Relaxed structures: Fd-3m YPt2(110) on C2/m Al2O3(100)

2 cells of YPt2(110) on 5 of Al2O3(100), with [1-10] along [001]; the film is strained by +3.9% and −4.9% in the plane and +1.5% along its normal. The learned potential PET-MAD placed the film on the substrate, for up to three pairs of terminations. DFT then relaxed up to 6 Å on each side of the interface, with the rest of the substrate held and the rest of the film rigid, and the same atoms of each slab alone.

The strained slab of Fd-3m YPt2(110) alone (40 Pt and 20 Y atoms), relaxed in r2SCAN+rVV10:
60
Lattice="0 5.6097 0 -14.5143 0 0 0 0 25.6" pbc="T T F"
Y -9.467 0.047 6.837
Y -2.21 0.047 6.838
Y -11.586 2.852 6.831
Y -4.329 2.852 6.832
Pt -14.17 1.436 7.128
Pt -6.913 1.436 7.128
Pt -14.137 4.241 7.129
Pt -6.88 4.241 7.13
Pt -12.059 0.063 7.812
Pt -4.802 0.063 7.813
Pt -8.995 2.865 7.795
Pt -1.738 2.866 7.796
Pt -10.331 1.234 9.466
Pt -3.072 1.232 9.466
Pt -10.703 4.038 9.464
Pt -3.448 4.036 9.465
Y -13.303 2.717 9.567
Y -6.046 2.717 9.567
Y -7.734 5.522 9.569
Y -0.477 5.522 9.569
Pt -12.308 0.061 10.811
Pt -5.051 0.061 10.811
Pt -8.725 2.868 10.812
Pt -1.468 2.868 10.812
Y -9.621 0.038 12.187
Y -2.364 0.038 12.187
Pt -14.147 1.439 12.184
Pt -6.89 1.439 12.184
Y -11.412 2.846 12.185
Y -4.155 2.846 12.185
Pt -14.143 4.245 12.188
Pt -6.886 4.245 12.188
Pt -12.33 0.042 13.555
Pt -5.073 0.042 13.555
Pt -8.701 2.842 13.556
Pt -1.444 2.842 13.556
Y -7.807 0.041 14.924
Y -0.55 0.041 14.924
Pt -10.513 1.441 14.924
Pt -3.256 1.441 14.924
Y -13.224 2.844 14.927
Y -5.967 2.844 14.927
Pt -10.518 4.244 14.923
Pt -3.261 4.244 14.923
Pt -12.378 0.039 16.206
Pt -5.12 0.039 16.206
Pt -8.655 2.843 16.209
Pt -1.398 2.843 16.209
Pt -14.145 1.44 17.597
Pt -6.888 1.44 17.597
Pt -14.143 4.247 17.596
Pt -6.886 4.247 17.596
Y -9.463 0.035 17.915
Y -2.205 0.035 17.915
Y -11.573 2.841 17.92
Y -4.316 2.841 17.92
Pt -12.022 0.037 18.822
Pt -4.765 0.037 18.822
Pt -9.013 2.847 18.823
Pt -1.756 2.847 18.823
